Relaxed structures from a DFT study of Ru(acac)3 adsorbed on Ru(0001) precovered with 0.6 acac per nm²

They can include metastable forms and reference structures, such as a clean host or a free molecule. Learned potentials proposed many of the starting structures, and made any amorphous part.

A slab (C20H28O8Ru101), relaxed in rev-vdW-DF2 with the first 50 atoms held:
157
Lattice="13.5531 0 0 -6.7765 11.7373 0 0 0 27.5" pbc="T T F"
Ru 0 1.565 6
Ru 2.711 1.565 6
Ru 5.421 1.565 6
Ru 8.132 1.565 6
Ru 10.842 1.565 6
Ru -1.355 3.912 6
Ru 1.355 3.912 6
Ru 4.066 3.912 6
Ru 6.777 3.912 6
Ru 9.487 3.912 6
Ru -2.711 6.26 6
Ru 0 6.26 6
Ru 2.711 6.26 6
Ru 5.421 6.26 6
Ru 8.132 6.26 6
Ru -4.066 8.607 6
Ru -1.355 8.607 6
Ru 1.355 8.607 6
Ru 4.066 8.607 6
Ru 6.776 8.607 6
Ru -5.421 10.955 6
Ru -2.711 10.955 6
Ru 0 10.955 6
Ru 2.711 10.955 6
Ru 5.421 10.955 6
Ru 1.355 0.782 8.138
Ru 4.066 0.782 8.138
Ru 6.777 0.782 8.138
Ru 9.487 0.782 8.138
Ru 12.198 0.782 8.138
Ru 0 3.13 8.138
Ru 2.711 3.13 8.138
Ru 5.421 3.13 8.138
Ru 8.132 3.13 8.138
Ru 10.843 3.13 8.138
Ru -1.355 5.477 8.138
Ru 1.355 5.477 8.138
Ru 4.066 5.477 8.138
Ru 6.777 5.477 8.138
Ru 9.487 5.477 8.138
Ru -2.711 7.825 8.138
Ru 0 7.825 8.138
Ru 2.711 7.825 8.138
Ru 5.421 7.825 8.138
Ru 8.132 7.825 8.138
Ru -4.066 10.172 8.138
Ru -1.355 10.172 8.138
Ru 1.355 10.172 8.138
Ru 4.066 10.172 8.138
Ru 6.777 10.172 8.138
Ru -1.353 8.595 10.242
Ru -5.416 10.972 10.246
Ru -0.002 1.561 10.276
Ru 2.704 1.586 10.296
Ru 5.424 1.559 10.268
Ru 8.145 1.577 10.275
Ru 10.853 1.555 10.286
Ru -1.36 3.912 10.275
Ru 1.356 3.911 10.287
Ru 4.06 3.913 10.286
Ru 6.773 3.925 10.272
Ru 9.49 3.915 10.287
Ru -2.711 6.255 10.275
Ru -0.011 6.258 10.279
Ru 2.703 6.267 10.272
Ru 5.423 6.267 10.286
Ru 8.132 6.25 10.257
Ru -4.066 8.606 10.272
Ru 1.352 8.608 10.283
Ru 4.063 8.604 10.267
Ru 6.779 8.587 10.255
Ru -2.709 10.949 10.266
Ru -0.008 10.944 10.263
Ru 2.697 10.964 10.277
Ru 5.408 10.961 10.253
Ru 4.103 0.747 12.324
Ru 6.843 0.745 12.342
Ru 9.513 0.805 12.326
Ru 8.17 3.144 12.34
Ru 10.839 3.14 12.336
Ru -0.027 3.167 12.331
Ru -1.376 5.48 12.339
Ru 1.309 5.506 12.332
Ru 9.502 5.48 12.338
Ru -2.719 7.823 12.327
Ru -0.011 7.817 12.328
Ru 2.664 7.827 12.325
Ru 8.152 7.801 12.322
Ru -4.084 10.117 12.314
Ru 4.049 10.116 12.349
Ru 6.794 10.154 12.291
Ru 1.344 0.775 12.361
Ru 12.21 0.774 12.446
Ru 5.481 3.093 12.35
Ru 2.747 3.154 12.39
Ru 4.019 5.497 12.406
Ru 6.751 5.479 12.402
Ru 5.405 7.9 12.386
Ru -1.4 10.17 12.376
Ru 1.334 10.154 12.359
O 5.001 9.312 14.099
O 4.464 0.413 14.282
O 6.159 3.404 14.27
C 6.116 10.166 14.314
C -1.402 11.06 14.347
O 1.109 0.779 14.377
C 6.159 4.817 14.405
H 0.71 10.586 14.392
C 0.042 11.495 14.356
O 3.254 3.439 14.466
C 3.51 4.804 14.499
C 4.812 5.413 14.517
C 5.668 11.581 14.496
C -0.198 0.936 14.589
H 1.397 5.329 14.696
H -0.114 3.089 14.844
H 4.821 6.423 14.942
H 4.698 11.714 14.993
H 9.277 1.316 15.078
H 8.201 4.906 15.117
H 7.377 8.596 15.106
Ru 4.773 2.224 15.249
C 2.376 5.535 15.184
H 2.532 6.623 15.2
C -0.565 2.2 15.329
H -2.854 9.785 15.328
C 7.269 0.664 15.396
H 11.902 2.348 15.397
C 7.206 5.274 15.408
H 7.247 6.372 15.448
C 7.063 9.62 15.361
H -5.595 10.255 15.428
H -1.168 9.216 15.458
C -1.811 10.108 15.46
C 8.716 0.69 15.801
H 2.385 11.422 15.782
O 6.483 1.431 16.033
H 2.279 5.155 16.219
H -0.133 2.15 16.346
O 3.474 1.234 16.423
H 6.956 4.88 16.407
H 6.562 9.599 16.35
H -1.725 10.62 16.437
O 4.947 3.654 16.654
H 8.818 1.143 16.796
H 1.289 0.279 17.272
C 2.888 1.69 17.462
C 4.181 3.801 17.68
H 4.448 5.922 17.845
C 1.88 0.75 18.07
C 3.16 2.93 18.07
C 4.486 5.032 18.493
H -4.37 11.68 18.604
H 1.218 1.261 18.78
H 5.51 4.968 18.891
H 2.595 3.187 18.964
H 3.785 5.159 19.326

A slab (C20H28O8Ru101), relaxed in rev-vdW-DF2 with the first 50 atoms held:
157
Lattice="13.5531 0 0 -6.7765 11.7373 0 0 0 27.5" pbc="T T F"
Ru 0 1.565 6
Ru 2.711 1.565 6
Ru 5.421 1.565 6
Ru 8.132 1.565 6
Ru 10.842 1.565 6
Ru -1.355 3.912 6
Ru 1.355 3.912 6
Ru 4.066 3.912 6
Ru 6.777 3.912 6
Ru 9.487 3.912 6
Ru -2.711 6.26 6
Ru 0 6.26 6
Ru 2.711 6.26 6
Ru 5.421 6.26 6
Ru 8.132 6.26 6
Ru -4.066 8.607 6
Ru -1.355 8.607 6
Ru 1.355 8.607 6
Ru 4.066 8.607 6
Ru 6.776 8.607 6
Ru -5.421 10.955 6
Ru -2.711 10.955 6
Ru 0 10.955 6
Ru 2.711 10.955 6
Ru 5.421 10.955 6
Ru 1.355 0.782 8.138
Ru 4.066 0.782 8.138
Ru 6.777 0.782 8.138
Ru 9.487 0.782 8.138
Ru 12.198 0.782 8.138
Ru 0 3.13 8.138
Ru 2.711 3.13 8.138
Ru 5.421 3.13 8.138
Ru 8.132 3.13 8.138
Ru 10.843 3.13 8.138
Ru -1.355 5.477 8.138
Ru 1.355 5.477 8.138
Ru 4.066 5.477 8.138
Ru 6.777 5.477 8.138
Ru 9.487 5.477 8.138
Ru -2.711 7.825 8.138
Ru 0 7.825 8.138
Ru 2.711 7.825 8.138
Ru 5.421 7.825 8.138
Ru 8.132 7.825 8.138
Ru -4.066 10.172 8.138
Ru -1.355 10.172 8.138
Ru 1.355 10.172 8.138
Ru 4.066 10.172 8.138
Ru 6.777 10.172 8.138
Ru -1.37 8.617 10.238
Ru -0.009 1.566 10.264
Ru 2.718 1.56 10.269
Ru 5.422 1.575 10.271
Ru 8.129 1.576 10.274
Ru 10.845 1.564 10.274
Ru -1.353 3.927 10.285
Ru 1.354 3.912 10.262
Ru 4.068 3.91 10.281
Ru 6.776 3.912 10.28
Ru 9.489 3.916 10.268
Ru -2.7 6.253 10.27
Ru -0.001 6.251 10.27
Ru 2.713 6.256 10.283
Ru 5.431 6.268 10.284
Ru 8.144 6.261 10.292
Ru -4.073 8.618 10.279
Ru 1.356 8.619 10.257
Ru 4.069 8.611 10.297
Ru 6.773 8.613 10.28
Ru 5.42 10.948 10.275
Ru -5.433 10.95 10.274
Ru -2.709 10.967 10.281
Ru 0 10.962 10.272
Ru 2.706 10.963 10.274
Ru 1.334 0.781 12.306
Ru 4.077 0.76 12.344
Ru 6.8 0.77 12.332
Ru 9.464 0.81 12.327
Ru 12.204 0.827 12.324
Ru -0.034 3.109 12.319
Ru 2.66 3.097 12.343
Ru 8.172 3.116 12.338
Ru 10.832 3.125 12.339
Ru 4.102 5.492 12.339
Ru 6.844 5.467 12.329
Ru 9.518 5.465 12.332
Ru 2.684 7.822 12.339
Ru 8.191 7.814 12.336
Ru -2.726 7.852 12.31
Ru -0.019 7.855 12.318
Ru -4.031 10.187 12.322
Ru -1.357 10.18 12.327
Ru 1.323 10.212 12.323
Ru -1.346 5.493 12.438
Ru 1.402 5.468 12.398
Ru 5.433 7.848 12.367
Ru 4.021 10.189 12.356
Ru 5.429 3.143 12.458
Ru 6.807 10.196 12.476
O 1.531 6.669 14.074
C 0.245 7.256 14.344
O 2.467 3.146 14.412
O 4.291 5.347 14.427
O 5.678 8.128 14.383
C 3.585 2.393 14.538
C 5.239 4.36 14.503
H 6.957 5.724 14.519
C -0.828 6.235 14.548
C 6.653 9.036 14.468
O 4.002 10.455 14.459
C 4.91 2.975 14.617
H 8.359 7.643 14.558
C 6.386 10.462 14.651
H -1.8 6.711 14.751
C 5.064 10.957 14.946
H 2.392 0.645 14.981
H 4.155 0.355 15.086
H 5.667 2.333 15.077
C 6.523 4.873 15.1
C 7.922 8.511 15.113
H 1.156 9.051 15.147
H -6.361 11.017 15.138
H 7.283 4.087 15.192
Ru 2.373 5.101 15.168
H -4.849 9.276 15.209
C 3.355 1.089 15.269
C -0.633 5.09 15.402
C 0.324 8.365 15.372
H -0.614 8.94 15.353
H -1.803 3.3 15.562
H 10.776 4.79 15.553
H 10.762 0.859 15.816
O 0.488 4.648 15.819
C -1.84 4.343 15.911
C 11.686 0.292 15.991
H 12.552 0.969 16
H 6.293 5.316 16.088
H 7.658 8.112 16.111
O 2.709 6.783 16.215
H 3.321 1.328 16.349
H 0.473 7.949 16.386
O 3.137 4.009 16.68
H 4.57 8.67 16.663
H -1.818 4.332 17.013
H 4.844 11.551 16.984
C 3.549 6.894 17.173
C 3.931 8.313 17.489
H 3.038 8.953 17.505
C 3.842 4.473 17.654
C 4.112 5.823 17.892
H 5.072 2.749 17.986
H 4.473 8.397 18.439
C 4.404 3.411 18.562
H 4.764 6.068 18.729
H 3.587 2.787 18.953
H 4.964 3.841 19.4

A slab (C20H28O8Ru101), relaxed in rev-vdW-DF2 with the first 50 atoms held:
157
Lattice="13.5531 0 0 -6.7765 11.7373 0 0 0 27.5" pbc="T T F"
Ru 0 1.565 6
Ru 2.711 1.565 6
Ru 5.421 1.565 6
Ru 8.132 1.565 6
Ru 10.842 1.565 6
Ru -1.355 3.912 6
Ru 1.355 3.912 6
Ru 4.066 3.912 6
Ru 6.777 3.912 6
Ru 9.487 3.912 6
Ru -2.711 6.26 6
Ru 0 6.26 6
Ru 2.711 6.26 6
Ru 5.421 6.26 6
Ru 8.132 6.26 6
Ru -4.066 8.607 6
Ru -1.355 8.607 6
Ru 1.355 8.607 6
Ru 4.066 8.607 6
Ru 6.776 8.607 6
Ru -5.421 10.955 6
Ru -2.711 10.955 6
Ru 0 10.955 6
Ru 2.711 10.955 6
Ru 5.421 10.955 6
Ru 1.355 0.782 8.138
Ru 4.066 0.782 8.138
Ru 6.777 0.782 8.138
Ru 9.487 0.782 8.138
Ru 12.198 0.782 8.138
Ru 0 3.13 8.138
Ru 2.711 3.13 8.138
Ru 5.421 3.13 8.138
Ru 8.132 3.13 8.138
Ru 10.843 3.13 8.138
Ru -1.355 5.477 8.138
Ru 1.355 5.477 8.138
Ru 4.066 5.477 8.138
Ru 6.777 5.477 8.138
Ru 9.487 5.477 8.138
Ru -2.711 7.825 8.138
Ru 0 7.825 8.138
Ru 2.711 7.825 8.138
Ru 5.421 7.825 8.138
Ru 8.132 7.825 8.138
Ru -4.066 10.172 8.138
Ru -1.355 10.172 8.138
Ru 1.355 10.172 8.138
Ru 4.066 10.172 8.138
Ru 6.777 10.172 8.138
Ru -1.353 8.599 10.244
Ru -0.008 1.562 10.289
Ru 2.697 1.582 10.288
Ru 5.423 1.558 10.269
Ru 8.142 1.573 10.272
Ru 10.853 1.557 10.283
Ru -1.364 3.914 10.276
Ru 1.361 3.917 10.29
Ru 4.062 3.909 10.283
Ru 6.768 3.921 10.266
Ru 9.488 3.914 10.286
Ru -2.708 6.257 10.277
Ru -0.009 6.26 10.275
Ru 2.696 6.267 10.265
Ru 5.42 6.268 10.26
Ru 8.13 6.256 10.257
Ru -4.067 8.605 10.272
Ru 1.35 8.608 10.283
Ru 4.064 8.608 10.263
Ru 6.775 8.6 10.275
Ru -2.714 10.947 10.264
Ru -0.01 10.948 10.262
Ru -5.428 10.957 10.273
Ru 2.708 10.957 10.272
Ru 5.424 10.962 10.281
Ru 1.357 0.764 12.341
Ru 4.095 0.751 12.316
Ru 9.505 0.796 12.325
Ru 8.167 3.14 12.336
Ru 10.814 3.154 12.331
Ru -1.387 5.493 12.335
Ru 1.314 5.533 12.327
Ru 9.504 5.482 12.334
Ru -2.713 7.822 12.33
Ru -0.01 7.822 12.33
Ru 5.411 7.834 12.317
Ru 8.142 7.797 12.322
Ru 2.714 7.856 12.33
Ru -4.073 10.116 12.315
Ru 4.025 10.151 12.316
Ru 6.841 0.749 12.351
Ru 12.173 0.77 12.449
Ru 5.476 3.091 12.362
Ru -0.021 3.179 12.359
Ru 2.761 3.158 12.379
Ru 4.02 5.511 12.407
Ru 6.744 5.482 12.391
Ru 6.785 10.132 12.362
Ru -1.406 10.179 12.382
Ru 1.348 10.155 12.356
H 0.399 3.498 14.248
O 4.44 0.449 14.279
O 6.159 3.423 14.277
O 1.176 0.797 14.376
C 6.171 4.836 14.399
H 0.69 10.63 14.409
C -1.432 11.09 14.353
C 0.008 11.526 14.375
C -0.034 1.304 14.468
O 3.233 3.49 14.459
C 3.514 4.856 14.479
C 4.83 5.443 14.503
O 6.549 10.038 14.475
C 12.338 0.474 14.674
H 1.418 5.473 14.682
C -0.106 2.736 14.935
H 4.851 6.451 14.933
C 5.71 10.815 15.02
H 9.3 0.204 15.078
H 8.207 4.906 15.128
H 11.513 0.985 15.177
Ru 4.742 2.268 15.246
H -1.12 3.079 15.17
C 2.404 5.615 15.177
H 2.601 6.696 15.205
H -2.903 9.834 15.328
C 7.229 0.718 15.391
C 7.217 5.302 15.4
H 7.282 6.401 15.403
H -1.223 9.245 15.466
C -1.856 10.144 15.464
H 3.925 9.816 15.582
C 8.674 0.748 15.802
H 0.56 2.838 15.813
H 9.019 1.789 15.882
O 6.443 1.473 16.042
C 4.83 10.215 16.081
H 2.29 5.224 16.206
O 3.413 1.297 16.395
H 6.95 4.943 16.408
H -1.769 10.657 16.441
H 5.35 9.367 16.545
O 4.914 3.701 16.652
H 8.774 0.276 16.795
H 4.515 10.943 16.839
H 1.185 0.394 17.141
C 2.797 1.772 17.408
C 4.128 3.857 17.661
H 4.42 5.973 17.849
C 1.736 0.861 17.97
C 3.077 3.008 18.021
H 2.213 0.049 18.542
C 4.439 5.078 18.489
H 1.046 1.396 18.636
H 2.49 3.279 18.898
H 5.457 4.996 18.899
H 3.729 5.207 19.315

A slab (C20H28O8Ru101, net moment 0.3 μB), relaxed in rev-vdW-DF2 with the first 50 atoms held:
157
Lattice="13.5531 0 0 -6.7765 11.7373 0 0 0 27.5" pbc="T T F"
Ru 0 1.565 6
Ru 2.711 1.565 6
Ru 5.421 1.565 6
Ru 8.132 1.565 6
Ru 10.842 1.565 6
Ru -1.355 3.912 6
Ru 1.355 3.912 6
Ru 4.066 3.912 6
Ru 6.777 3.912 6
Ru 9.487 3.912 6
Ru -2.711 6.26 6
Ru 0 6.26 6
Ru 2.711 6.26 6
Ru 5.421 6.26 6
Ru 8.132 6.26 6
Ru -4.066 8.607 6
Ru -1.355 8.607 6
Ru 1.355 8.607 6
Ru 4.066 8.607 6
Ru 6.776 8.607 6
Ru -5.421 10.955 6
Ru -2.711 10.955 6
Ru 0 10.955 6
Ru 2.711 10.955 6
Ru 5.421 10.955 6
Ru 1.355 0.782 8.138
Ru 4.066 0.782 8.138
Ru 6.777 0.782 8.138
Ru 9.487 0.782 8.138
Ru 12.198 0.782 8.138
Ru 0 3.13 8.138
Ru 2.711 3.13 8.138
Ru 5.421 3.13 8.138
Ru 8.132 3.13 8.138
Ru 10.843 3.13 8.138
Ru -1.355 5.477 8.138
Ru 1.355 5.477 8.138
Ru 4.066 5.477 8.138
Ru 6.777 5.477 8.138
Ru 9.487 5.477 8.138
Ru -2.711 7.825 8.138
Ru 0 7.825 8.138
Ru 2.711 7.825 8.138
Ru 5.421 7.825 8.138
Ru 8.132 7.825 8.138
Ru -4.066 10.172 8.138
Ru -1.355 10.172 8.138
Ru 1.355 10.172 8.138
Ru 4.066 10.172 8.138
Ru 6.777 10.172 8.138
Ru 4.065 3.917 10.247
Ru 0.001 1.556 10.291
Ru 2.711 1.563 10.276
Ru 5.428 1.563 10.283
Ru 8.112 1.564 10.261
Ru 10.846 1.562 10.275
Ru -1.368 3.92 10.269
Ru 1.362 3.904 10.267
Ru 6.775 3.916 10.256
Ru 9.478 3.918 10.271
Ru -2.715 6.271 10.283
Ru 0.005 6.258 10.281
Ru 2.707 6.259 10.287
Ru 5.417 6.259 10.295
Ru 8.143 6.254 10.277
Ru -4.058 8.614 10.271
Ru -1.353 8.609 10.28
Ru 1.357 8.611 10.271
Ru 4.057 8.603 10.258
Ru 6.778 8.61 10.272
Ru -5.415 10.954 10.269
Ru -2.708 10.95 10.272
Ru -0.006 10.96 10.284
Ru 2.705 10.958 10.261
Ru 5.434 10.959 10.267
Ru 4.09 0.761 12.328
Ru 9.468 0.785 12.298
Ru 5.382 3.142 12.315
Ru 10.869 3.121 12.304
Ru -1.365 5.522 12.328
Ru 4.061 5.469 12.334
Ru 6.729 5.477 12.316
Ru 0.011 7.836 12.336
Ru 2.692 7.833 12.336
Ru 5.425 7.813 12.346
Ru 8.161 7.815 12.325
Ru -2.695 7.86 12.338
Ru 1.356 10.143 12.328
Ru -4.037 10.166 12.333
Ru -1.357 10.156 12.341
Ru 4.067 10.193 12.339
Ru 1.371 0.794 12.384
Ru 6.775 0.797 12.42
Ru 12.175 0.765 12.401
Ru 2.705 3.082 12.387
Ru -0.031 3.191 12.359
Ru 8.149 3.155 12.417
Ru 1.37 5.471 12.359
Ru 9.481 5.464 12.4
Ru 6.803 10.09 12.361
C 5.893 9.541 14.313
C 4.766 10.527 14.349
O 11.965 0.148 14.396
O 1.411 1.335 14.399
C 8.895 2.594 14.369
C 1.9 2.667 14.373
C 0.821 3.705 14.367
C 8.32 3.983 14.431
H 1.261 4.737 14.445
O 9.188 5.012 14.395
H 5.493 8.483 14.372
O 7.166 0.93 14.554
H 9.968 2.614 14.645
H 7.718 7.572 14.64
H -0.893 5.742 14.66
H 6.587 5.165 14.961
C 8.155 1.524 15.06
C -0.42 3.658 15.115
C 7.099 9.619 15.119
H 3.525 3.867 15.157
H 3.34 9.146 15.182
H 2.776 10.825 15.174
H 3.795 2.103 15.262
H 6.386 3.42 15.28
C 7.107 4.25 15.297
C 3.657 10.189 15.335
C 3.041 2.898 15.359
H -2.249 4.794 15.376
C -1.16 4.941 15.382
C 7.898 8.371 15.39
H -4.582 8.595 15.436
Ru -0.101 0.767 15.684
O -0.896 2.623 15.692
O -6.068 10.658 15.746
H 7.443 4.426 16.338
H 2.655 2.893 16.391
H -0.865 5.311 16.381
H 7.588 7.96 16.368
H 4.01 10.314 16.372
H 9.652 1.079 16.532
C 8.559 1.204 16.468
H 8.046 0.305 16.831
O 12.076 0.319 17.089
O 1.246 1.243 17.091
H 8.297 2.061 17.113
C 12.273 0.34 18.359
C 1.101 1.083 18.356
H 3.174 0.795 18.805
H 3.838 10.788 18.817
C -0.074 0.662 18.996
H 2.609 2.458 19.022
H 10.3 0.774 19.08
C 2.331 1.403 19.166
C 4.285 11.723 19.185
H -0.053 0.598 20.083
H 2.18 1.217 20.235
H 4.532 11.614 20.247
